Relaxed structures: I4/mmm TiGa3(001) on I4/mcm CuAl2(101)

8 cells of TiGa3(001) on 5 of CuAl2(101), with [010] along [10-1]; the film is strained by +2.2% and −0.2% in the plane and −0.4% along its normal. The learned potential PET-MAD placed the film on the substrate, for up to three pairs of terminations. DFT then relaxed up to 6 Å on each side of the interface, with the rest of the substrate held and the rest of the film rigid, and the same atoms of each slab alone.

The interface (70 Al, 35 Cu, 72 Ga and 24 Ti atoms), relaxed in r2SCAN+rVV10:
201
Lattice="6.0455 4.721 0 -12.2395 9.442 0 0 0 38.4" pbc="T T F"
Al -2.728 3.752 6.955
Al 2.138 3.752 6.955
Al -6.415 8.473 6.955
Al -1.549 8.473 6.955
Al -5.235 13.194 6.955
Cu -6.78 6.087 7.151
Cu -1.914 6.087 7.151
Cu 2.953 6.087 7.151
Cu -10.466 10.808 7.151
Cu -5.6 10.808 7.151
Al -0.638 1.976 7.527
Al -4.325 6.697 7.527
Al 0.541 6.697 7.527
Al -8.011 11.418 7.527
Al -3.145 11.418 7.527
Al -5.58 4.458 8.716
Al -0.714 4.458 8.716
Al 4.152 4.458 8.716
Al -9.266 9.18 8.716
Al -4.4 9.18 8.716
Cu -3.172 5.085 9.072
Cu 1.694 5.085 9.072
Cu -11.725 9.806 9.072
Cu -6.858 9.806 9.072
Cu -1.992 9.806 9.072
Al -3.165 2.562 9.43
Al 1.701 2.562 9.43
Al -6.852 7.283 9.43
Al -1.986 7.283 9.43
Al -5.672 12.004 9.43
Al -0.789 1.953 10.582
Al -4.475 6.674 10.582
Al 0.391 6.674 10.582
Al -8.162 11.395 10.582
Al -3.296 11.395 10.582
Cu -4.398 4.157 10.945
Cu 0.468 4.157 10.945
Cu -8.085 8.878 10.945
Cu -3.219 8.878 10.945
Cu -6.905 13.599 10.945
Al -1.961 4.833 11.27
Al 2.905 4.833 11.27
Al -10.514 9.554 11.27
Al -5.648 9.554 11.27
Al -0.782 9.554 11.27
Al -3.171 2.533 12.455
Al 1.695 2.533 12.455
Al -6.858 7.254 12.455
Al -1.992 7.254 12.455
Al -5.679 11.975 12.455
Cu -0.738 3.224 12.795
Cu 4.128 3.224 12.795
Cu -9.291 7.944 12.795
Cu -4.425 7.944 12.795
Cu 0.441 7.944 12.795
Al -0.658 0.696 13.135
Al -4.345 5.417 13.135
Al 0.521 5.417 13.135
Al -8.031 10.138 13.135
Al -3.165 10.138 13.135
Al 2.866 4.859 14.224
Al -1.995 4.857 14.338
Al -10.556 9.494 14.261
Al -5.688 9.538 14.326
Al -0.814 9.571 14.35
Cu -1.942 2.314 14.636
Cu -9.295 11.717 14.57
Cu -5.592 7.003 14.704
Cu -0.745 7.027 14.706
Cu -4.414 11.714 14.681
Al 0.518 3.002 14.941
Al -8.037 7.669 15.04
Al 1.674 7.777 15.045
Al -6.852 12.38 14.97
Al -3.168 7.725 15.078
Al -0.629 0.643 16.1
Al 0.547 5.416 16.198
Al -8.072 10.111 16.167
Al -4.331 5.46 16.301
Al -3.193 10.162 16.273
Cu -10.493 10.726 16.364
Cu 2.899 6.054 16.502
Cu -5.68 10.826 16.541
Al 3.125 3.579 16.593
Cu -6.809 6.14 16.686
Cu -1.898 6.088 16.707
Al -2.03 3.578 16.781
Al -5.536 8.308 16.86
Al -0.798 8.324 16.855
Al -10.266 8.253 16.966
Al 0.515 2.919 17.693
Al -6.902 12.633 18.074
Al 1.726 7.41 18.255
Al -3.118 7.641 18.337
Al -7.927 7.806 18.327
Al -1.659 1.374 18.46
Cu -11.557 9.907 18.484
Cu -7.157 10.217 18.503
Al -9.424 11.23 18.517
Cu 2.143 4.685 18.57
Cu -3.111 4.997 18.628
Al -0.541 5.124 18.635
Cu -2.116 9.988 18.613
Al -4.636 10.221 18.621
Al -5.626 5.186 18.675
Ga -1.935 3.365 20.328
Ti 0.81 3.075 20.525
Ga -4.22 6.385 20.54
Ga -1.118 8.561 20.459
Ga -6.367 9.101 20.53
Ga -3.377 11.593 20.458
Ga 1.066 5.845 20.555
Ti -9.063 9.484 20.591
Ga 3.532 2.809 20.744
Ti -6.035 11.835 20.671
Ti -4.529 3.734 20.807
Ti 3.716 5.452 20.847
Ti -1.639 6.011 20.849
Ti -6.85 6.5 20.808
Ti -3.704 8.936 20.785
Ga 0.43 0.366 20.878
Ga 1.964 1.567 22.814
Ga -0.756 1.914 22.827
Ga 2.271 4.246 22.841
Ga -0.369 4.519 22.818
Ga -7.974 8.062 22.831
Ga -10.612 8.31 22.849
Ga -4.963 10.406 22.821
Ga -7.603 10.688 22.8
Ga 4.987 3.919 22.901
Ga -3.031 4.829 22.89
Ga -5.695 5.104 22.895
Ga 2.642 6.915 22.878
Ga -0.024 7.178 22.899
Ga -2.673 7.478 22.918
Ga -5.322 7.742 22.904
Ga -2.296 10.129 22.87
Ti 0.443 0.39 25.016
Ti 3.452 2.738 25.016
Ga 0.793 3.04 24.987
Ti -1.859 3.323 25.044
Ga -4.529 3.628 25.028
Ga 3.818 5.396 25.037
Ti 1.156 5.684 25.038
Ga -1.513 5.982 25.03
Ga -6.849 6.593 25.033
Ga -3.824 8.956 25.02
Ti -6.488 9.256 25.029
Ga -9.139 9.534 25.006
Ti -3.469 11.611 25.029
Ga -6.123 11.896 25.03
Ti -4.181 6.289 25.07
Ti -1.156 8.652 25.071
Ga 1.945 1.569 27.215
Ga -0.718 1.861 27.213
Ga 4.968 3.929 27.215
Ga 2.304 4.222 27.213
Ga -0.359 4.519 27.215
Ga -3.023 4.812 27.213
Ga -5.686 5.109 27.215
Ga 2.663 6.88 27.215
Ga 0 7.173 27.213
Ga -2.664 7.47 27.215
Ga -5.327 7.763 27.213
Ga -7.99 8.06 27.215
Ga -10.654 8.353 27.213
Ga -2.304 10.123 27.213
Ga -4.968 10.42 27.215
Ga -7.631 10.713 27.213
Ti 0.789 3.04 29.305
Ti -4.538 3.63 29.305
Ti 3.811 5.4 29.305
Ti -1.516 5.99 29.305
Ti -6.842 6.58 29.305
Ti -3.82 8.941 29.305
Ti -9.147 9.531 29.305
Ti -6.124 11.891 29.305
Ga 0.432 0.385 29.399
Ga 3.455 2.746 29.399
Ga -1.872 3.336 29.399
Ga 1.151 5.696 29.399
Ga -4.176 6.287 29.399
Ga -1.154 8.647 29.399
Ga -6.481 9.237 29.399
Ga -3.458 11.598 29.399
Ga 1.942 1.573 31.518
Ga -0.719 1.863 31.528
Ga 4.964 3.933 31.518
Ga 2.304 4.224 31.528
Ga -0.363 4.523 31.518
Ga -3.023 4.814 31.528
Ga -5.69 5.113 31.518
Ga 2.66 6.884 31.518
Ga 0 7.174 31.528
Ga -2.667 7.474 31.518
Ga -5.327 7.764 31.528
Ga -7.994 8.064 31.518
Ga -10.654 8.354 31.528
Ga -2.305 10.125 31.528
Ga -4.971 10.424 31.518
Ga -7.631 10.715 31.528

The strained slab of I4/mmm TiGa3(001) alone (72 Ga and 24 Ti atoms), relaxed in r2SCAN+rVV10:
96
Lattice="6.0455 4.721 0 -12.2395 9.442 0 0 0 25.6" pbc="T T F"
Ga -3.459 11.595 7.244
Ga 0.438 0.373 7.334
Ga 3.457 2.738 7.255
Ga -1.884 3.347 7.259
Ga 1.135 5.712 7.343
Ga -4.193 6.303 7.277
Ga -1.168 8.661 7.276
Ga -6.479 9.232 7.332
Ti 0.788 3.041 7.627
Ti -4.548 3.655 7.625
Ti 3.811 5.401 7.629
Ti -1.537 6.007 7.626
Ti -6.853 6.584 7.624
Ti -3.819 8.952 7.626
Ti -9.14 9.524 7.628
Ti -6.119 11.883 7.625
Ga 1.942 1.578 9.666
Ga -0.73 1.871 9.663
Ga 4.953 3.929 9.667
Ga 2.3 4.224 9.662
Ga -0.372 4.517 9.664
Ga -3.028 4.816 9.664
Ga -5.692 5.112 9.669
Ga 2.664 6.888 9.664
Ga -0.007 7.178 9.671
Ga -2.669 7.472 9.67
Ga -5.329 7.761 9.682
Ga -8.003 8.059 9.674
Ga -10.66 8.356 9.669
Ga -2.31 10.127 9.67
Ga -4.97 10.428 9.673
Ga -7.645 10.725 9.675
Ga 0.784 3.046 11.818
Ga -4.542 3.635 11.818
Ga 3.806 5.407 11.82
Ga -1.52 5.996 11.819
Ga -6.848 6.587 11.816
Ga -3.824 8.948 11.817
Ga -9.154 9.539 11.819
Ga -6.13 11.9 11.818
Ti 0.423 0.391 11.898
Ti 3.446 2.752 11.902
Ti -1.879 3.342 11.9
Ti 1.144 5.7 11.899
Ti -4.183 6.29 11.901
Ti -1.161 8.653 11.901
Ti -6.49 9.244 11.904
Ti -3.466 11.603 11.903
Ga 1.938 1.573 14.057
Ga -0.726 1.866 14.056
Ga 4.96 3.934 14.057
Ga 2.297 4.227 14.056
Ga -0.367 4.524 14.057
Ga -3.03 4.817 14.056
Ga -5.694 5.114 14.057
Ga 2.656 6.884 14.057
Ga -0.007 7.177 14.056
Ga -2.671 7.474 14.057
Ga -5.334 7.767 14.056
Ga -7.998 8.065 14.057
Ga -10.661 8.358 14.056
Ga -2.311 10.128 14.056
Ga -4.975 10.425 14.057
Ga -7.638 10.718 14.056
Ti 0.781 3.044 16.147
Ti -4.546 3.634 16.147
Ti 3.804 5.405 16.147
Ti -1.523 5.995 16.147
Ti -6.85 6.585 16.147
Ti -3.827 8.945 16.147
Ti -9.154 9.536 16.147
Ti -6.131 11.896 16.147
Ga 0.425 0.39 16.241
Ga 3.447 2.75 16.241
Ga -1.879 3.341 16.241
Ga 1.143 5.701 16.241
Ga -4.184 6.291 16.241
Ga -1.161 8.652 16.241
Ga -6.488 9.242 16.241
Ga -3.465 11.602 16.241
Ga 1.934 1.577 18.36
Ga -0.726 1.868 18.37
Ga 4.957 3.938 18.36
Ga 2.297 4.228 18.37
Ga -0.37 4.528 18.36
Ga -3.03 4.819 18.37
Ga -5.697 5.118 18.36
Ga 2.653 6.888 18.36
Ga -0.008 7.179 18.37
Ga -2.674 7.479 18.36
Ga -5.335 7.769 18.37
Ga -8.001 8.069 18.36
Ga -10.662 8.359 18.37
Ga -2.312 10.13 18.37
Ga -4.978 10.429 18.36
Ga -7.639 10.72 18.37

The interface (70 Al, 35 Cu, 72 Ga and 24 Ti atoms), relaxed in r2SCAN+rVV10:
201
Lattice="6.0455 4.721 0 -12.2395 9.442 0 0 0 38.4" pbc="T T F"
Al -2.728 3.752 6.963
Al 2.138 3.752 6.963
Al -6.415 8.473 6.963
Al -1.549 8.473 6.963
Al -5.235 13.194 6.963
Cu -6.78 6.087 7.158
Cu -1.914 6.087 7.158
Cu 2.953 6.087 7.158
Cu -10.466 10.808 7.158
Cu -5.6 10.808 7.158
Al -0.638 1.976 7.535
Al -4.325 6.697 7.535
Al 0.541 6.697 7.535
Al -8.011 11.418 7.535
Al -3.145 11.418 7.535
Al -5.58 4.458 8.724
Al -0.714 4.458 8.724
Al 4.152 4.458 8.724
Al -9.266 9.18 8.724
Al -4.4 9.18 8.724
Cu -3.172 5.085 9.08
Cu 1.694 5.085 9.08
Cu -11.725 9.806 9.08
Cu -6.858 9.806 9.08
Cu -1.992 9.806 9.08
Al -3.165 2.562 9.438
Al 1.701 2.562 9.438
Al -6.852 7.283 9.438
Al -1.986 7.283 9.438
Al -5.672 12.004 9.438
Al -0.789 1.953 10.59
Al -4.475 6.674 10.59
Al 0.391 6.674 10.59
Al -8.162 11.395 10.59
Al -3.296 11.395 10.59
Cu -4.398 4.157 10.953
Cu 0.468 4.157 10.953
Cu -8.085 8.878 10.953
Cu -3.219 8.878 10.953
Cu -6.905 13.599 10.953
Al -1.961 4.833 11.277
Al 2.905 4.833 11.277
Al -10.514 9.554 11.277
Al -5.648 9.554 11.277
Al -0.782 9.554 11.277
Al -3.171 2.533 12.463
Al 1.695 2.533 12.463
Al -6.858 7.254 12.463
Al -1.992 7.254 12.463
Al -5.679 11.975 12.463
Cu -0.738 3.224 12.803
Cu 4.128 3.224 12.803
Cu -9.291 7.944 12.803
Cu -4.425 7.944 12.803
Cu 0.441 7.944 12.803
Al -0.658 0.696 13.143
Al -4.345 5.417 13.143
Al 0.521 5.417 13.143
Al -8.031 10.138 13.143
Al -3.165 10.138 13.143
Al -1.996 4.824 14.31
Al 2.876 4.842 14.256
Al -10.543 9.546 14.277
Al -0.813 9.55 14.345
Al -5.683 9.548 14.351
Cu -9.272 11.729 14.627
Cu -4.423 11.723 14.649
Cu -1.907 2.29 14.65
Cu -5.62 7.024 14.675
Cu -0.743 7.024 14.672
Al 0.522 2.979 14.996
Al -8.046 7.681 15.024
Al -3.187 7.702 15.016
Al 1.687 7.723 15.014
Al -6.849 12.391 15.008
Al -0.596 0.65 16.146
Al -4.362 5.415 16.216
Al 0.522 5.4 16.168
Al -8.005 10.086 16.225
Al -3.18 10.113 16.254
Cu -1.952 6.067 16.52
Cu 2.932 6.099 16.491
Cu -10.437 10.826 16.487
Cu -6.8 6.085 16.578
Cu -5.596 10.833 16.584
Al 3.036 3.644 16.733
Al -10.305 8.339 16.78
Al -1.846 3.559 16.852
Al -5.526 8.335 16.91
Al -0.65 8.29 16.902
Al 0.489 2.984 18.013
Al -3.163 7.683 18.022
Al -6.847 12.528 17.993
Al -7.987 7.723 18.081
Al 1.7 7.668 18.051
Cu 1.734 5.134 18.41
Cu -11.596 9.876 18.426
Cu -3.097 5.092 18.471
Al 4.239 5.756 18.505
Cu -1.96 9.822 18.485
Cu -6.903 9.942 18.524
Al -0.619 5.878 18.57
Al -9.233 11.135 18.576
Al -5.466 6.029 18.671
Al -4.32 11.047 18.698
Ga -5.462 12.872 20.508
Ga 1.134 1.309 20.646
Ga 4.076 3.647 20.605
Ga 1.417 3.909 20.561
Ga -1.385 4.267 20.565
Ga -4.014 4.369 20.615
Ga 1.808 6.501 20.587
Ga -3.551 7.041 20.612
Ga -6.263 7.526 20.671
Ga -8.877 7.711 20.68
Ga -0.603 9.524 20.669
Ga -3.169 9.675 20.66
Ga -5.788 10.127 20.721
Ga -0.941 6.917 20.839
Ga -8.365 10.36 20.775
Ga -1.606 1.643 20.867
Ti -0.049 2.781 22.698
Ga 0.225 5.408 22.718
Ga -5.117 5.988 22.746
Ti 0.621 8.055 22.737
Ti -4.686 8.629 22.735
Ti -9.999 9.229 22.729
Ti -6.961 11.634 22.74
Ga 2.613 2.441 22.82
Ga 5.61 4.83 22.776
Ti 2.896 5.075 22.758
Ti -2.478 5.663 22.777
Ti -7.757 6.272 22.767
Ga -4.338 11.305 22.795
Ga -2.761 3.018 22.883
Ga -2.048 8.327 22.905
Ga -7.339 8.933 22.908
Ga 1.06 1.263 24.914
Ga -1.605 1.542 24.939
Ga 4.091 3.626 24.926
Ga 1.409 3.92 24.927
Ga -1.247 4.212 24.918
Ga -3.937 4.506 24.943
Ga 1.749 6.555 24.922
Ga -0.897 6.846 24.949
Ga -3.581 7.144 24.931
Ga -8.887 7.749 24.935
Ga -0.541 9.523 24.93
Ga -5.846 10.123 24.932
Ga -8.523 10.411 24.949
Ga -5.498 12.774 24.934
Ga -6.22 7.442 24.953
Ga -3.209 9.819 24.951
Ti 2.561 2.439 27.075
Ti -2.766 3.029 27.075
Ti 5.583 4.799 27.075
Ti 0.256 5.389 27.075
Ti -5.071 5.98 27.075
Ti -2.048 8.34 27.075
Ti -7.375 8.93 27.075
Ti -4.352 11.291 27.075
Ga -0.103 2.734 27.151
Ga 2.92 5.094 27.151
Ga -2.407 5.684 27.151
Ga -7.734 6.274 27.151
Ga 0.616 8.045 27.151
Ga -4.711 8.635 27.151
Ga -10.038 9.225 27.151
Ga -7.015 11.586 27.151
Ga 1.055 1.26 29.3
Ga -1.61 1.549 29.297
Ga 4.078 3.62 29.3
Ga 1.413 3.909 29.297
Ga -1.249 4.21 29.3
Ga -3.914 4.5 29.297
Ga 1.773 6.571 29.3
Ga -0.891 6.86 29.297
Ga -3.554 7.161 29.3
Ga -6.218 7.45 29.297
Ga -8.88 7.751 29.3
Ga -0.531 9.521 29.3
Ga -3.195 9.811 29.297
Ga -5.858 10.111 29.3
Ga -8.522 10.401 29.297
Ga -5.499 12.761 29.297
Ti -0.097 2.726 31.346
Ti 2.926 5.087 31.346
Ti -2.401 5.677 31.346
Ti -7.728 6.267 31.346
Ti 0.622 8.037 31.346
Ti -4.705 8.627 31.346
Ti -10.032 9.217 31.346
Ti -7.009 11.578 31.346
Ga 2.564 2.426 31.519
Ga -2.763 3.016 31.519
Ga 5.587 4.786 31.519
Ga 0.26 5.377 31.519
Ga -5.067 5.967 31.519
Ga -2.044 8.327 31.519
Ga -7.371 8.917 31.519
Ga -4.348 11.278 31.519

The strained slab of I4/mmm TiGa3(001) alone (72 Ga and 24 Ti atoms), relaxed in r2SCAN+rVV10:
96
Lattice="6.0455 4.721 0 -12.2395 9.442 0 0 0 24" pbc="T T F"
Ga 1.042 1.25 6.586
Ga -1.621 1.546 6.595
Ga 4.065 3.611 6.586
Ga 1.402 3.905 6.594
Ga -1.262 4.201 6.586
Ga -3.925 4.496 6.594
Ga 1.761 6.561 6.586
Ga -0.903 6.857 6.594
Ga -3.566 7.152 6.585
Ga -6.229 7.447 6.593
Ga -8.893 7.742 6.586
Ga -0.543 9.512 6.585
Ga -3.207 9.807 6.595
Ga -5.87 10.102 6.586
Ga -8.534 10.398 6.595
Ga -5.511 12.758 6.594
Ga 2.553 2.431 8.727
Ti -0.11 2.726 8.713
Ga -2.774 3.021 8.727
Ga 5.576 4.791 8.727
Ti 2.912 5.086 8.713
Ga 0.249 5.381 8.727
Ti -2.415 5.676 8.713
Ga -5.078 5.971 8.726
Ti -7.742 6.266 8.713
Ti 0.608 8.037 8.713
Ga -2.055 8.332 8.727
Ti -4.718 8.627 8.713
Ga -7.382 8.922 8.727
Ti -10.045 9.217 8.713
Ga -4.359 11.283 8.727
Ti -7.023 11.577 8.713
Ga 1.042 1.25 10.854
Ga -1.622 1.545 10.867
Ga 4.064 3.61 10.854
Ga 1.401 3.906 10.867
Ga -1.262 4.201 10.854
Ga -3.926 4.496 10.867
Ga 1.76 6.561 10.854
Ga -0.903 6.856 10.867
Ga -3.567 7.151 10.854
Ga -6.23 7.446 10.867
Ga -8.893 7.741 10.854
Ga -0.544 9.512 10.854
Ga -3.207 9.807 10.867
Ga -5.871 10.102 10.854
Ga -8.534 10.397 10.867
Ga -5.512 12.757 10.867
Ti 2.552 2.431 13.01
Ti -2.775 3.021 13.01
Ti 5.575 4.791 13.01
Ti 0.248 5.381 13.01
Ti -5.079 5.971 13.01
Ti -2.056 8.332 13.01
Ti -7.383 8.922 13.01
Ti -4.361 11.283 13.01
Ga -0.111 2.726 13.086
Ga 2.911 5.086 13.086
Ga -2.416 5.676 13.086
Ga -7.743 6.266 13.086
Ga 0.607 8.037 13.086
Ga -4.72 8.627 13.086
Ga -10.047 9.217 13.086
Ga -7.024 11.578 13.086
Ga 1.046 1.251 15.236
Ga -1.618 1.541 15.233
Ga 4.069 3.612 15.236
Ga 1.404 3.901 15.233
Ga -1.258 4.202 15.236
Ga -3.922 4.491 15.233
Ga 1.765 6.562 15.236
Ga -0.9 6.852 15.233
Ga -3.562 7.152 15.236
Ga -6.227 7.442 15.233
Ga -8.889 7.743 15.236
Ga -0.539 9.513 15.236
Ga -3.204 9.802 15.233
Ga -5.866 10.103 15.236
Ga -8.531 10.393 15.233
Ga -5.508 12.753 15.233
Ti -0.106 2.718 17.282
Ti 2.917 5.078 17.282
Ti -2.41 5.668 17.282
Ti -7.737 6.258 17.282
Ti 0.613 8.029 17.282
Ti -4.714 8.619 17.282
Ti -10.041 9.209 17.282
Ti -7.018 11.57 17.282
Ga 2.555 2.418 17.454
Ga -2.771 3.008 17.454
Ga 5.578 4.778 17.454
Ga 0.251 5.368 17.454
Ga -5.076 5.958 17.454
Ga -2.053 8.319 17.454
Ga -7.38 8.909 17.454
Ga -4.357 11.27 17.454
